Relaxed structures from a DFT study of S on N's site in InAl7N8 (Cm)

They can include metastable forms and reference structures, such as a clean host or a free molecule. Learned potentials proposed many of the starting structures, and made any amorphous part.

A periodic cell (Al28In4N31S, charge +1), relaxed in r2SCAN:
64
Lattice="-5.0701 6.3149 5.4776 5.0701 6.3149 -5.4776 -5.1002 6.3149 -5.4806" pbc="T T T"
Al -0.012 11.031 -8.161
N -0.733 9.46 -7.436
Al -2.617 9.439 -7.274
Al -2.511 12.628 -7.306
N -0.6 12.628 -7.295
Al -2.617 15.817 -7.274
N -2.932 6.313 -5.474
In 0.013 9.441 -5.483
Al -5.105 9.494 -5.458
N -3.18 9.467 -5.46
N 2.123 9.513 -5.471
In -5.073 12.628 -5.487
N -2.966 12.628 -5.479
Al -5.104 15.763 -5.458
N -3.18 15.789 -5.46
Al -0.537 6.313 -5.448
S 1.834 6.313 -5.45
Al -0.039 12.629 -5.445
Al -2.539 11.029 -4.574
Al -2.538 14.228 -4.574
Al -2.62 7.931 -4.484
N -5.759 10.943 -4.477
N -0.667 11.148 -4.487
N -5.759 14.314 -4.477
N -0.754 7.829 -4.427
N -5.673 8.021 -4.449
Al 2.655 8.126 -4.37
N -5.673 17.236 -4.449
N -3.187 11.012 -2.77
Al -0.004 11.042 -2.753
N -3.187 14.244 -2.77
N -3.191 4.716 -2.676
Al -0.026 4.746 -2.718
N 1.9 4.721 -2.67
Al -5.082 7.911 -2.683
N -3.191 7.911 -2.676
Al -0.026 7.88 -2.719
N 1.9 7.906 -2.671
Al -5.113 11.038 -2.738
Al -5.113 14.219 -2.738
Al -2.509 12.628 -2.114
N -0.705 6.313 -1.961
N -5.802 9.482 -1.958
N -0.653 12.628 -1.998
Al -7.65 12.628 -1.884
N -5.741 12.628 -1.861
N -0.58 3.147 -1.814
Al -2.491 3.151 -1.827
Al -2.594 6.314 -1.816
Al -2.491 9.475 -1.826
N -0.58 9.479 -1.814
N -3.161 6.313 0.021
N -2.947 9.429 0.007
In -5.056 9.501 -0.005
In -0.002 12.627 -0.014
Al -2.53 4.773 0.942
Al -2.531 7.853 0.942
N -5.737 7.795 0.991
Al -7.69 11.011 0.994
Al -2.415 10.815 1.108
N -5.824 11.112 1.051
N -3.177 4.74 2.744
Al -5.074 7.899 2.725
N -3.177 7.887 2.744

A periodic cell (Al28In4N31S, charge -1), relaxed in r2SCAN:
64
Lattice="-5.0701 6.3149 5.4776 5.0701 6.3149 -5.4776 -5.1002 6.3149 -5.4806" pbc="T T T"
Al -0.021 11.042 -8.167
N -0.748 9.47 -7.419
Al -2.627 9.434 -7.256
Al -2.502 12.629 -7.273
N -0.594 12.629 -7.266
Al -2.627 15.825 -7.257
In 0.029 9.452 -5.483
N 2.129 9.504 -5.462
In -5.073 12.629 -5.459
N -2.966 12.629 -5.451
N -2.518 6.314 -5.36
Al -0.603 6.314 -5.401
S 1.794 6.312 -5.444
Al -5.106 9.425 -5.438
N -3.169 9.461 -5.433
Al -0.036 12.629 -5.419
Al -5.106 15.833 -5.439
N -3.169 15.798 -5.433
Al -2.548 7.936 -4.451
N -5.759 10.923 -4.493
Al -2.523 11.03 -4.541
N -0.648 11.133 -4.49
Al -2.523 14.228 -4.541
N -5.759 14.336 -4.493
N -0.671 7.881 -4.371
N -5.724 7.995 -4.415
Al 2.632 8.102 -4.36
N -5.724 17.264 -4.415
N -3.259 10.967 -2.772
N -3.259 14.292 -2.772
N -3.19 4.717 -2.659
Al -0.009 4.73 -2.672
Al -5.091 7.902 -2.689
N -3.19 7.912 -2.659
Al -0.009 7.898 -2.672
Al -5.165 11.029 -2.738
Al -0.027 11.092 -2.707
Al -5.165 14.23 -2.738
N 1.907 4.729 -2.633
N 1.907 7.899 -2.634
N -0.925 12.629 -2.216
Al -2.686 12.629 -2.14
N -0.701 6.314 -1.936
N -5.818 9.474 -1.941
N -5.751 12.629 -1.883
Al -2.498 3.146 -1.812
N -0.589 3.138 -1.792
Al -2.592 6.314 -1.804
Al -2.498 9.483 -1.812
N -0.589 9.491 -1.792
Al -7.739 12.629 -1.771
N -3.153 6.314 0.034
N -2.941 9.439 0.016
In -5.04 9.491 -0.006
Al -2.528 4.761 0.951
N -5.718 7.81 0.988
Al -2.528 7.867 0.951
Al -7.618 11.007 1.027
Al -2.438 10.841 1.118
N -5.741 11.062 1.107
N -3.173 4.734 2.739
N -3.173 7.895 2.739
Al -5.097 7.852 2.771
In -5.002 6.315 5.295

A periodic cell (Al28In4N31S, atomic moments summing to 0.6 μB), relaxed in r2SCAN:
64
Lattice="-5.0701 6.3149 5.4776 5.0701 6.3149 -5.4776 -5.1002 6.3149 -5.4806" pbc="T T T"
Al -0.019 11.033 -8.174
N -0.733 9.459 -7.424
Al -2.619 9.436 -7.273
Al -2.501 12.628 -7.297
N -0.59 12.628 -7.283
Al -2.619 15.82 -7.273
S 1.801 6.313 -5.453
Al -5.106 9.451 -5.451
N -3.173 9.467 -5.452
In 0.02 9.453 -5.483
N 2.121 9.509 -5.471
In -5.074 12.626 -5.487
N -2.968 12.628 -5.477
Al -5.106 15.804 -5.451
N -3.173 15.79 -5.452
N -2.67 6.314 -5.444
Al -0.622 6.314 -5.44
Al -0.033 12.629 -5.436
Al -2.533 11.031 -4.567
Al -2.534 14.225 -4.567
Al -2.577 7.937 -4.478
N -5.754 10.933 -4.496
N -0.66 11.145 -4.489
N -5.754 14.321 -4.497
N -0.709 7.854 -4.408
N -5.724 8.019 -4.428
Al 2.63 8.109 -4.376
N -5.724 17.236 -4.428
N -3.212 10.996 -2.778
N -3.212 14.26 -2.778
N -3.191 4.713 -2.681
Al -0.019 4.738 -2.703
N 1.903 4.723 -2.66
Al -5.089 7.908 -2.696
N -3.191 7.914 -2.681
Al -0.019 7.889 -2.702
N 1.903 7.903 -2.66
Al -5.13 11.031 -2.749
Al -0.017 11.064 -2.733
Al -5.13 14.225 -2.75
Al -2.584 12.628 -2.123
N -0.779 12.629 -2.088
N -0.706 6.313 -1.958
N -5.803 9.482 -1.947
Al -7.652 12.628 -1.865
N -5.731 12.628 -1.892
N -0.584 3.146 -1.808
Al -2.494 3.15 -1.826
Al -2.597 6.313 -1.822
Al -2.494 9.477 -1.825
N -0.585 9.481 -1.808
N -3.152 6.313 0.021
N -2.949 9.432 0.007
In -5.05 9.489 -0.006
Al -2.525 4.764 0.94
Al -2.525 7.862 0.94
N -5.73 7.798 0.988
Al -7.648 11.005 0.999
Al -2.44 10.832 1.102
N -5.779 11.089 1.069
N -3.176 4.742 2.738
Al -5.087 7.878 2.744
N -3.176 7.885 2.738
In -5.016 6.313 5.399

A periodic cell (Al28In4N31S, charge +1), relaxed in r2SCAN:
64
Lattice="-5.0701 6.3149 5.4776 5.0701 6.3149 -5.4776 -5.1002 6.3149 -5.4806" pbc="T T T"
Al 0.076 10.773 -8.355
N -0.745 9.417 -7.44
Al -2.631 9.474 -7.312
Al -2.846 12.632 -7.311
S -0.591 12.631 -7.286
Al -2.631 15.789 -7.312
In -5.082 6.317 -5.465
N -2.977 6.317 -5.471
N -3.16 9.485 -5.46
In -0.002 9.501 -5.493
N 2.102 9.483 -5.473
N -3.046 12.632 -5.46
N -3.161 15.779 -5.46
Al -0.019 6.316 -5.448
N 1.93 6.316 -5.445
Al -2.519 7.9 -4.56
N -0.659 7.793 -4.502
Al 2.524 7.903 -4.531
N -5.764 8.042 -4.526
Al -2.569 11.064 -4.516
Al -2.569 14.2 -4.516
N -5.764 17.222 -4.524
N -5.742 10.927 -4.448
N -0.688 11.14 -4.403
N -5.742 14.338 -4.448
Al -4.995 8.175 -2.879
Al -0.065 4.736 -2.756
Al -0.066 7.898 -2.755
N -3.139 4.69 -2.74
N 1.844 4.728 -2.737
N -3.139 7.943 -2.74
N 1.844 7.906 -2.736
N -3.19 11.042 -2.702
Al -5.099 11.083 -2.71
Al -0.021 11.053 -2.671
Al -5.099 14.18 -2.71
N -3.191 14.221 -2.703
N -0.72 6.316 -1.98
N -5.815 9.531 -1.963
N -0.71 12.632 -1.941
Al -2.488 3.137 -1.816
N -0.587 3.172 -1.812
Al -2.617 6.317 -1.836
Al -2.488 9.496 -1.816
N -0.587 9.461 -1.812
Al -7.594 12.632 -1.824
N -5.676 12.632 -1.805
Al -2.595 12.631 -1.816
Al -0.007 3.191 -0.001
In -0.068 6.318 0.013
In -5.072 9.445 -0.016
Al -0.008 9.444 0
N -2.967 9.464 0.004
N -3.097 6.317 0.065
Al -4.978 6.316 0.347
Al -7.589 11.048 0.917
Al -2.546 11.045 0.946
Al -2.511 4.711 0.982
Al -2.511 7.923 0.982
N -5.729 11.154 0.975
N -5.758 7.807 1.074
N -3.181 4.757 2.773
Al -5.091 7.896 2.806
N -3.181 7.877 2.773

A periodic cell (Al28In4N31S, charge -1), relaxed in r2SCAN:
64
Lattice="-5.0701 6.3149 5.4776 5.0701 6.3149 -5.4776 -5.1002 6.3149 -5.4806" pbc="T T T"
Al 0.043 10.748 -8.393
N -0.751 9.401 -7.462
S -0.597 12.63 -7.448
Al -2.634 9.488 -7.321
Al -2.634 15.771 -7.321
Al -2.957 12.63 -7.157
N -2.988 6.315 -5.461
N 1.938 6.315 -5.456
N -3.155 9.497 -5.46
In 0.024 9.467 -5.523
N 2.113 9.489 -5.487
N -3.155 15.763 -5.46
In -5.095 6.315 -5.45
Al -0.017 6.315 -5.449
N -2.344 12.629 -5.375
Al -0.261 12.629 -5.174
Al -2.515 7.9 -4.551
N -5.762 8.08 -4.573
N -5.762 17.179 -4.573
N -0.654 7.789 -4.518
Al 2.527 7.913 -4.531
N -5.792 10.999 -4.473
Al -2.475 11.027 -4.486
Al -2.476 14.231 -4.486
N -5.792 14.26 -4.472
N -0.598 11.014 -4.335
Al -5.027 8.196 -2.916
N -3.197 4.632 -2.771
N 1.846 4.729 -2.755
N 1.846 7.901 -2.755
N -3.197 7.998 -2.771
Al -5.116 11.101 -2.753
Al -5.116 14.158 -2.752
Al -0.09 4.788 -2.733
Al -0.09 7.841 -2.732
N -3.196 11.044 -2.704
N -3.196 14.215 -2.704
Al 0.025 11.028 -2.639
N -1.002 6.314 -2.151
N -5.821 9.543 -1.985
Al -2.79 6.315 -1.854
N -0.697 12.63 -1.944
Al -2.486 3.142 -1.825
N -0.589 3.189 -1.809
N -0.589 9.441 -1.808
Al -2.486 9.487 -1.825
Al -7.583 12.63 -1.81
N -5.669 12.63 -1.802
Al -2.589 12.629 -1.827
In 0.033 6.315 -0.189
Al -0.015 3.267 -0.012
N -3.274 6.315 0.048
Al -0.014 9.362 -0.012
In -5.046 9.477 -0.046
N -2.957 9.456 -0.009
Al -2.568 4.768 0.948
Al -2.568 7.862 0.948
Al -7.585 11.044 0.926
Al -2.544 11.031 0.947
N -5.724 11.156 0.959
N -5.668 7.93 1.143
N -3.155 4.76 2.795
Al -5.046 7.916 2.839
N -3.155 7.87 2.795

A periodic cell (Al28In4N31S, charge +1), relaxed in r2SCAN:
64
Lattice="-5.0701 6.3149 5.4776 5.0701 6.3149 -5.4776 -5.1002 6.3149 -5.4806" pbc="T T T"
Al -0.025 11.04 -8.205
N -0.732 9.472 -7.479
Al -2.6 9.477 -7.348
Al -2.52 12.635 -7.293
Al -2.626 15.781 -7.293
N -0.59 12.608 -7.241
N -3.115 9.501 -5.476
In -0.069 9.51 -5.528
N 2.044 9.478 -5.48
N -2.976 12.639 -5.464
In -5.08 12.667 -5.482
Al -0.026 12.621 -5.401
Al -5.124 15.758 -5.428
N -3.173 15.791 -5.442
N -0.636 7.795 -4.471
Al -2.537 7.899 -4.522
Al 2.166 7.867 -4.536
S -5.771 7.953 -4.494
N -5.746 10.959 -4.486
Al -2.533 11.078 -4.512
N -0.671 11.16 -4.461
Al -2.54 14.214 -4.519
N -5.765 14.313 -4.46
N -5.762 17.232 -4.463
Al -0.011 11.049 -2.751
N -3.189 4.724 -2.714
Al -0.009 4.786 -2.749
N 1.904 4.768 -2.719
N -3.133 7.913 -2.683
Al -0.061 7.885 -2.692
N 1.846 7.874 -2.681
Al -5.097 11.024 -2.732
N -3.188 11.027 -2.719
Al -5.092 14.223 -2.733
N -3.181 14.228 -2.713
Al -4.99 7.892 -2.458
N -0.733 12.617 -2.004
N -0.579 3.191 -1.858
N -0.718 6.311 -1.95
N -5.796 9.473 -1.925
Al -7.563 12.633 -1.859
Al -2.513 3.16 -1.825
Al -2.586 6.293 -1.808
Al -2.484 9.496 -1.807
N -0.578 9.487 -1.801
N -5.665 12.627 -1.849
Al -2.624 12.628 -1.832
In 0.129 12.397 -0.161
Al 0.103 3.368 -0.117
N -3.151 6.311 0.034
In -5.064 9.496 0.04
N -2.961 9.472 0.014
N -7.984 12.626 -0.005
Al -5.167 12.61 0.001
N -3.227 12.592 0.001
Al -2.536 4.725 0.948
Al -2.539 11.056 0.948
N -5.735 7.79 1.013
Al -2.537 7.891 0.956
Al -7.602 11.039 0.969
N -5.747 11.171 1.014
N -3.163 4.746 2.765
Al -5.089 7.881 2.752
N -3.178 7.877 2.765

A periodic cell (Al28In4N31S, charge -1), relaxed in r2SCAN:
64
Lattice="-5.0701 6.3149 5.4776 5.0701 6.3149 -5.4776 -5.1002 6.3149 -5.4806" pbc="T T T"
Al -0.074 11.031 -8.213
N -0.741 9.45 -7.442
Al -2.61 9.471 -7.345
Al -2.522 12.622 -7.283
Al -2.621 15.776 -7.316
N -0.593 12.607 -7.224
In -4.858 18.486 -5.733
Al -0.345 6.327 -5.479
N -2.43 6.446 -5.492
N -3.107 9.514 -5.467
N 2.076 9.461 -5.505
In -0.028 9.563 -5.519
N -2.978 12.623 -5.456
In -5.083 12.675 -5.479
N -3.119 15.729 -5.459
Al -0.012 12.624 -5.391
Al -5.11 15.871 -5.429
S -5.751 7.809 -4.586
Al 2.106 7.827 -4.559
Al -2.435 7.967 -4.501
N -5.728 10.93 -4.528
Al -2.515 11.082 -4.495
Al -2.525 14.193 -4.516
N -5.765 14.352 -4.503
N -0.515 7.896 -4.407
N -0.65 11.181 -4.42
N -5.949 17.186 -4.359
Al -5.101 11.016 -2.771
Al -5.112 14.232 -2.768
N -3.218 4.731 -2.732
Al -0.036 4.776 -2.74
N 1.853 4.767 -2.675
N -3.142 7.916 -2.699
N 1.874 7.855 -2.674
N -3.206 11.008 -2.729
Al -0.001 11.098 -2.657
N -3.218 14.25 -2.737
Al -0.028 7.904 -2.649
Al -5.011 7.873 -2.526
N -0.869 12.676 -2.051
N -0.728 6.319 -1.951
N -5.797 9.458 -1.98
N -5.652 12.618 -1.959
Al -2.522 3.158 -1.856
N -0.594 3.187 -1.856
Al -7.575 12.628 -1.872
Al -2.599 6.296 -1.831
Al -2.499 9.495 -1.803
N -0.607 9.474 -1.795
Al -2.701 12.636 -1.818
Al 0.1 3.303 -0.113
N -3.139 6.306 0.019
In -5.112 9.492 0.002
N -3.02 9.461 -0.006
N -3.354 12.576 -0.011
Al -2.509 4.705 0.917
Al -2.541 7.911 0.939
Al -7.66 11.082 0.899
N -5.723 7.786 0.998
N -5.768 11.118 1.044
Al -2.648 11.063 0.952
N -3.126 4.724 2.7
N -3.196 7.881 2.745
Al -5.123 7.872 2.754

A periodic cell (Al28In4N31S, atomic moments summing to 0.6 μB), relaxed in r2SCAN:
64
Lattice="-5.0701 6.3149 5.4776 5.0701 6.3149 -5.4776 -5.1002 6.3149 -5.4806" pbc="T T T"
Al -0.043 11.038 -8.182
N -0.732 9.464 -7.437
Al -2.6 9.479 -7.333
Al -2.518 12.631 -7.281
Al -2.631 15.787 -7.301
N -0.591 12.609 -7.215
N -2.793 6.363 -5.466
N -3.11 9.514 -5.463
In -0.046 9.525 -5.495
N 2.067 9.469 -5.485
N -2.972 12.633 -5.452
In -5.077 12.683 -5.481
Al -0.016 12.618 -5.379
Al -5.113 15.842 -5.447
N -3.137 15.765 -5.439
S -5.729 7.852 -4.558
N -0.611 7.814 -4.456
Al -2.515 7.923 -4.508
Al 2.189 7.852 -4.542
N -5.73 10.953 -4.507
Al -2.515 11.082 -4.492
Al -2.527 14.206 -4.51
N -5.756 14.35 -4.484
N -0.649 11.166 -4.413
N -5.843 17.22 -4.377
N -3.197 4.729 -2.715
Al -0.017 4.784 -2.744
N 1.883 4.769 -2.693
N -3.149 7.912 -2.683
Al -0.051 7.88 -2.689
N 1.861 7.866 -2.682
Al -5.105 11.023 -2.748
N -3.203 11.023 -2.715
Al 0.002 11.076 -2.661
Al -5.107 14.238 -2.746
N -3.208 14.246 -2.721
Al -5.009 7.879 -2.491
N -5.801 9.466 -1.955
N -0.815 12.682 -2.049
N -0.585 3.199 -1.856
N -0.721 6.31 -1.948
Al -7.57 12.63 -1.856
N -5.664 12.629 -1.876
Al -2.516 3.16 -1.833
Al -2.591 6.299 -1.813
N -0.61 9.448 -1.818
Al -2.498 9.491 -1.806
Al -2.659 12.642 -1.83
In 0.203 12.22 -0.25
Al 0.103 3.338 -0.112
N -3.141 6.315 0.032
In -5.08 9.497 0.012
N -2.983 9.476 0.011
Al -5.222 12.62 -0.001
N -3.268 12.591 0.002
Al -2.515 4.721 0.93
N -5.721 7.799 1.003
Al -2.53 7.906 0.952
Al -7.61 11.049 0.955
Al -2.576 11.063 0.962
N -5.747 11.158 1.02
N -3.128 4.741 2.723
Al -5.1 7.893 2.751
N -3.179 7.884 2.762

A periodic cell (Al56In8N63S, charge +1), relaxed in r2SCAN:
128
Lattice="-10.1702 -6.3149 -0.003 10.1702 -6.3149 0.003 0.0301 -6.3149 10.9582" pbc="T T T"
In -5.075 -9.463 0.003
N -2.962 -9.526 0.006
Al -0.006 -9.482 0.021
N 1.921 -9.461 0.017
N -7.978 -6.315 0.001
Al -5.614 -6.315 0.026
S -3.239 -6.315 0.027
N 2.097 -6.315 0.006
Al 5.057 -6.315 0.035
N 7.011 -6.315 0.024
In -5.075 -3.167 0.002
N 1.922 -3.168 0.016
N -2.962 -3.103 0.007
Al -0.005 -3.147 0.021
Al -2.53 -11.092 0.954
Al 2.49 -11.002 0.99
N -0.643 -10.946 1.011
N -0.606 -8.028 1.032
Al -7.68 -7.943 0.987
Al 2.547 -7.884 0.955
Al 7.641 -7.852 0.957
N -5.819 -7.83 1.049
N 4.425 -7.781 1.011
N -5.819 -4.799 1.049
N 4.425 -4.848 1.011
Al 2.547 -4.745 0.955
N -0.605 -4.601 1.032
N -0.643 -1.683 1.012
Al -2.439 -8.132 1.101
Al -2.438 -4.498 1.101
N -3.174 -11.071 2.76
Al 5.065 -11.061 2.767
Al -0.022 -11.032 2.769
N 1.884 -11.031 2.787
N -8.286 -7.913 2.783
Al -5.106 -7.883 2.764
N -3.181 -7.902 2.801
Al 0.024 -7.912 2.781
N 1.924 -7.911 2.77
Al 5.074 -7.875 2.754
N 6.996 -7.873 2.763
Al 10.148 -7.912 2.772
Al 5.074 -4.755 2.754
N -3.181 -4.728 2.801
Al 0.024 -4.717 2.781
N 1.925 -4.718 2.77
N -0.719 -9.467 3.526
N -5.793 -6.315 3.519
N 4.383 -6.315 3.522
N -0.718 -3.163 3.526
Al -2.496 -12.629 3.654
N -0.579 -12.629 3.667
Al 2.485 -12.63 3.661
Al -7.574 -9.473 3.659
N -5.658 -9.477 3.668
Al -2.604 -9.493 3.688
Al 2.596 -9.471 3.662
N 4.512 -9.467 3.671
Al 7.566 -9.451 3.69
Al -2.489 -6.315 3.665
N -0.57 -6.315 3.662
Al 2.499 -6.315 3.66
N -2.952 -12.63 5.482
Al -0.006 -12.629 5.514
N 1.943 -12.63 5.509
In -10.144 -9.475 5.473
N -8.038 -9.47 5.484
Al -5.104 -9.471 5.516
N -3.153 -9.469 5.507
In 0.026 -9.47 5.476
N 2.132 -9.475 5.487
Al 5.067 -9.473 5.519
N 7.017 -9.476 5.509
In -5.067 -6.315 5.475
N -2.957 -6.315 5.487
Al -0.012 -6.315 5.518
N 1.938 -6.315 5.506
In 5.103 -6.315 5.478
Al -2.52 -14.228 6.395
Al 2.57 -14.209 6.433
Al 2.57 -11.051 6.433
Al 7.64 -11.054 6.437
Al -7.613 -11.048 6.424
Al -2.521 -11.032 6.396
Al -2.531 -7.891 6.434
Al 2.557 -7.897 6.427
N -0.645 -14.099 6.487
N -0.645 -11.161 6.488
N -5.738 -10.939 6.486
N 4.445 -10.94 6.497
N -5.726 -8.004 6.494
N 4.432 -8.006 6.489
N -0.654 -7.782 6.488
N -0.655 -4.848 6.488
N -3.166 -14.243 8.194
Al 0.036 -14.207 8.218
N 1.938 -14.195 8.24
Al 5.093 -14.225 8.239
N -8.269 -11.054 8.227
Al 0.036 -11.054 8.219
N 1.938 -11.065 8.239
Al 10.164 -11.064 8.229
Al -5.091 -11.035 8.222
N -3.166 -11.017 8.195
Al 5.093 -11.034 8.239
N 7.01 -11.036 8.246
N -3.161 -7.909 8.243
Al -0.007 -7.882 8.226
N 1.901 -7.891 8.23
Al 5.079 -7.91 8.225
Al -2.487 -12.63 8.853
N -0.641 -12.63 8.97
N -5.769 -9.478 9.005
N 4.401 -9.466 9.008
N -0.685 -6.315 9.003
Al -2.473 -15.793 9.124
N -0.558 -15.782 9.14
Al 2.511 -15.788 9.128
Al -7.622 -12.63 9.066
N -5.717 -12.63 9.094
Al 2.607 -12.63 9.135
N 4.527 -12.629 9.146
Al 7.59 -12.63 9.135
Al -2.473 -9.467 9.125
N -0.558 -9.478 9.14
Al 2.511 -9.472 9.127
In -10.102 -12.629 10.944
In 0.009 -12.63 10.955

A periodic cell (Al28In4N31S, charge +1), relaxed in HSE06:
64
Lattice="-5.0701 6.3149 5.4776 5.0701 6.3149 -5.4776 -5.1002 6.3149 -5.4806" pbc="T T T"
Al -0.013 11.028 -8.163
N -0.729 9.458 -7.427
Al -2.618 9.44 -7.273
Al -2.511 12.628 -7.307
N -0.598 12.628 -7.298
Al -2.619 15.816 -7.273
N -2.931 6.313 -5.47
S 1.849 6.312 -5.452
In 0.011 9.449 -5.479
Al -5.108 9.495 -5.457
N -3.183 9.47 -5.459
N 2.114 9.516 -5.467
In -5.072 12.628 -5.493
N -2.971 12.628 -5.482
Al -5.108 15.761 -5.457
N -3.183 15.786 -5.459
Al -0.531 6.314 -5.449
Al -0.039 12.627 -5.446
Al -2.538 11.032 -4.575
Al -2.538 14.225 -4.575
Al -2.618 7.934 -4.484
N -5.681 8.02 -4.451
N -5.756 10.95 -4.48
N -0.665 11.147 -4.484
N -5.756 14.305 -4.48
N -5.681 17.236 -4.451
N -0.752 7.83 -4.435
Al 2.649 8.128 -4.376
N -3.183 11.014 -2.77
N -3.183 14.243 -2.77
N -3.191 4.714 -2.679
Al -0.027 4.748 -2.723
N 1.904 4.719 -2.676
Al -5.083 7.914 -2.686
N -3.192 7.912 -2.678
Al -0.027 7.879 -2.722
N 1.903 7.908 -2.675
Al -5.113 11.036 -2.738
Al -0.004 11.044 -2.748
Al -5.113 14.22 -2.738
Al -2.511 12.628 -2.11
N -0.704 6.313 -1.958
N -0.657 12.628 -1.989
N -5.8 9.483 -1.95
Al -7.647 12.628 -1.88
N -5.74 12.628 -1.86
N -0.579 3.15 -1.816
Al -2.49 3.153 -1.824
Al -2.595 6.313 -1.818
Al -2.491 9.474 -1.824
N -0.58 9.477 -1.815
N -3.159 6.314 0.022
N -2.957 9.425 0.01
In -5.06 9.492 -0.002
Al -2.53 4.774 0.943
Al -2.53 7.853 0.943
N -5.735 7.793 0.993
Al -7.688 11.007 0.993
N -5.822 11.112 1.042
Al -2.421 10.813 1.101
N -3.175 4.742 2.747
Al -5.074 7.897 2.729
N -3.175 7.885 2.747
In -5.065 6.314 5.467

A periodic cell (Al28In4N31S, net moment 1 μB), relaxed in HSE06:
64
Lattice="-5.0701 6.3149 5.4776 5.0701 6.3149 -5.4776 -5.1002 6.3149 -5.4806" pbc="T T T"
Al -0.022 11.034 -8.172
N -0.735 9.459 -7.429
Al -2.621 9.436 -7.274
Al -2.506 12.628 -7.297
N -0.596 12.628 -7.285
Al -2.62 15.821 -7.274
S 1.798 6.313 -5.451
In 0.023 9.446 -5.489
Al -5.107 9.456 -5.455
N -3.174 9.468 -5.454
N 2.121 9.509 -5.473
In -5.072 12.628 -5.484
N -2.97 12.628 -5.474
Al -5.107 15.8 -5.455
N -3.175 15.788 -5.454
N -2.67 6.313 -5.437
Al -0.641 6.313 -5.436
Al -0.037 12.628 -5.438
Al -2.53 11.031 -4.567
Al -2.529 14.225 -4.567
Al -2.584 7.943 -4.471
N -5.752 10.935 -4.495
N -0.655 11.139 -4.496
N -5.752 14.321 -4.494
N -0.715 7.86 -4.406
N -5.705 8.003 -4.44
Al 2.639 8.113 -4.375
N -5.705 17.253 -4.441
N -3.21 10.995 -2.778
N -3.211 14.262 -2.779
N -3.193 4.715 -2.675
Al -0.017 4.741 -2.705
N 1.906 4.723 -2.66
Al -5.092 7.908 -2.694
N -3.193 7.911 -2.675
Al -0.017 7.885 -2.705
N 1.906 7.904 -2.66
Al -5.128 11.033 -2.747
Al -0.018 11.06 -2.737
Al -5.128 14.224 -2.747
Al -2.58 12.628 -2.124
N -0.767 12.628 -2.077
N -0.704 6.313 -1.952
N -5.804 9.482 -1.951
Al -7.659 12.628 -1.868
N -5.734 12.628 -1.893
Al -2.493 3.149 -1.826
N -0.584 3.147 -1.81
Al -2.595 6.313 -1.816
Al -2.493 9.477 -1.826
N -0.584 9.479 -1.81
N -3.154 6.313 0.023
N -2.948 9.432 0.004
In -5.047 9.495 -0.011
Al -2.524 4.765 0.938
Al -2.525 7.862 0.938
N -5.725 7.803 0.982
Al -7.654 10.998 1.006
Al -2.431 10.829 1.102
N -5.785 11.081 1.072
N -3.176 4.74 2.734
Al -5.088 7.881 2.74
N -3.176 7.887 2.734
In -5.02 6.314 5.394

A periodic cell (Al28In4N31S, charge -1), relaxed in HSE06:
64
Lattice="-5.0701 6.3149 5.4776 5.0701 6.3149 -5.4776 -5.1002 6.3149 -5.4806" pbc="T T T"
Al -0.022 11.041 -8.17
N -0.745 9.47 -7.419
Al -2.625 9.432 -7.255
Al -2.5 12.629 -7.27
N -0.592 12.629 -7.267
Al -2.625 15.826 -7.255
In 0.033 9.451 -5.488
N 2.127 9.505 -5.462
In -5.071 12.629 -5.461
Al -0.621 6.314 -5.397
S 1.79 6.314 -5.433
Al -5.103 9.425 -5.436
N -3.166 9.458 -5.431
N -2.97 12.629 -5.448
Al -0.037 12.629 -5.419
Al -5.103 15.833 -5.436
N -3.166 15.8 -5.431
N -2.518 6.314 -5.348
N -5.756 10.927 -4.497
Al -2.522 11.03 -4.539
N -0.646 11.128 -4.498
Al -2.522 14.229 -4.539
N -5.756 14.331 -4.496
Al -2.549 7.932 -4.446
N -0.67 7.889 -4.371
N -5.718 7.983 -4.424
Al 2.637 8.11 -4.355
N -5.717 17.275 -4.425
N -3.262 10.967 -2.772
N -3.262 14.291 -2.772
N -3.189 4.717 -2.655
Al -0.007 4.729 -2.674
Al -5.092 7.902 -2.692
N -3.189 7.912 -2.655
Al -0.007 7.9 -2.674
Al -5.17 11.031 -2.737
Al -0.029 11.094 -2.71
Al -5.17 14.227 -2.737
N 1.91 4.729 -2.63
N 1.91 7.9 -2.63
N -0.932 12.629 -2.223
Al -2.689 12.629 -2.142
N -0.697 6.314 -1.934
N -5.815 9.474 -1.941
N -5.751 12.629 -1.883
Al -2.497 3.144 -1.811
N -0.587 3.137 -1.789
Al -2.591 6.314 -1.802
Al -2.497 9.484 -1.811
N -0.587 9.492 -1.789
Al -7.757 12.629 -1.764
N -3.152 6.314 0.035
N -2.942 9.438 0.016
In -5.037 9.492 -0.011
Al -2.525 4.763 0.952
N -5.716 7.815 0.979
Al -2.525 7.866 0.952
Al -7.618 11.011 1.032
Al -2.433 10.834 1.123
N -5.74 11.054 1.106
N -3.174 4.727 2.733
N -3.174 7.902 2.733
Al -5.099 7.85 2.768
In -5.023 6.315 5.287
